Relaxed surfaces of SmZn2 (Imma)

Miller indices refer to the conventional cell with roughly a = 4.6 Å, b = 7.3 Å, c = 7.6 Å. A slab's termination, or an adsorbate's site, needn't be the most stable one. Unless it was free, the lattice is the bulk crystal's, which may come from another functional.

A (011) slab (6 Sm and 12 Zn atoms), relaxed in r2SCAN:
18
Lattice="4.5172 0 0 2.2586 5.2175 0 0 0 28.8869" pbc="T T F"
Sm 4.517 1.008 7.757
Zn 2.259 3.063 7.973
Zn 4.517 4.061 8.53
Zn 2.259 1.09 9.784
Zn 4.517 2.035 10.642
Sm 2.259 4.158 10.781
Zn 4.517 3.275 12.915
Sm 2.259 1.21 12.978
Zn 2.259 4.156 13.858
Zn 4.517 1.223 15.029
Sm 4.517 4.17 15.909
Zn 2.259 2.105 15.972
Sm 4.517 1.222 18.106
Zn 2.259 3.344 18.245
Zn 4.517 4.29 19.103
Zn 2.259 1.318 20.357
Zn 4.517 2.317 20.914
Sm 2.259 4.372 21.13

A (121) slab (10 Sm and 20 Zn atoms), relaxed in r2SCAN:
30
Lattice="5.6854 0 0 -2.6174 8.1415 0 0 0 27.5222" pbc="T T F"
Zn 3.338 3.359 8.184
Sm 4.716 0.623 8.357
Sm 0.403 4.496 8.423
Zn -0.616 7.39 8.451
Zn 3.176 5.827 8.767
Zn 1.852 1.632 9.158
Zn 1.225 6.63 10.348
Zn -0.011 2.445 10.736
Sm 2.783 3.8 11.11
Zn 3.744 0.883 11.243
Sm -1.643 7.659 11.259
Zn -0.028 4.836 11.657
Zn 2.096 1.608 13.101
Zn -1.684 5.514 13.508
Sm 1.017 6.94 13.698
Sm -0.715 2.608 13.824
Zn 1.985 4.034 14.014
Zn -1.794 7.94 14.422
Zn 0.329 4.712 15.865
Zn 4.861 0.524 16.279
Sm 1.945 1.889 16.263
Sm 3.204 5.748 16.412
Zn 0.312 7.103 16.786
Zn -0.923 2.918 17.174
Zn -1.551 7.916 18.364
Zn 2.811 3.721 18.755
Zn 0.917 2.158 19.071
Sm -0.101 5.051 19.099
Sm 3.889 0.783 19.165
Zn 2.649 6.189 19.338

A (031) slab (10 Sm and 20 Zn atoms), relaxed in r2SCAN with the first 12 atoms held:
30
Lattice="4.5172 0 0 2.2586 11.739 0 0 0 26.9694" pbc="T T F"
Sm 4.517 9.038 12.283
Zn 2.259 2.189 12.367
Zn 4.517 3.386 12.76
Zn 4.517 5.962 12.795
Zn 2.259 7.159 13.188
Sm 4.517 0.31 13.272
Sm 2.259 4.364 14.602
Zn 2.259 9.254 14.686
Zn 2.259 1.288 15.114
Zn 4.517 10.451 15.079
Zn 4.517 2.485 15.507
Sm 4.517 7.375 15.59
Zn 2.259 11.566 7.818
Zn 2.259 0.83 8.075
Zn 2.259 3.347 8.449
Sm 4.517 9.597 8.662
Zn 4.517 4.716 8.868
Sm 4.517 1.959 10.018
Zn 4.517 6.924 10.125
Zn 2.259 8.085 10.31
Zn 2.259 10.615 10.452
Zn 2.259 0.054 10.884
Sm 2.259 5.06 10.952
Sm 2.259 11.348 16.886
Zn 4.517 4.585 16.986
Zn 2.259 5.746 17.445
Zn 2.259 8.331 17.584
Sm 2.259 2.744 17.744
Zn 4.517 9.528 17.672
Sm 4.517 6.818 19.027

A (010) slab (8 Sm and 16 Zn atoms), relaxed in r2SCAN with the first 8 atoms held:
24
Lattice="4.5172 0 0 0 7.4358 0 0 0 28.6568" pbc="T T F"
Zn 2.259 1.229 12.836
Zn 0 2.489 12.836
Zn 0 4.947 13.606
Zn 2.259 6.207 13.606
Sm 0 0.274 15.051
Sm 2.259 3.444 15.051
Zn 0 4.947 16.496
Zn 2.259 6.207 16.496
Sm 0 0.192 7.83
Sm 2.259 3.526 7.83
Zn 0 4.95 9.181
Zn 2.259 6.204 9.181
Zn 2.259 1.23 9.848
Zn 0 2.488 9.848
Sm 2.259 3.945 11.395
Sm 0 7.208 11.395
Zn 2.259 1.218 17.194
Zn 0 2.5 17.194
Sm 2.259 3.922 18.689
Sm 0 7.232 18.689
Zn 2.259 1.298 20.284
Zn 0 2.42 20.284
Zn 0 4.922 20.622
Zn 2.259 6.232 20.622
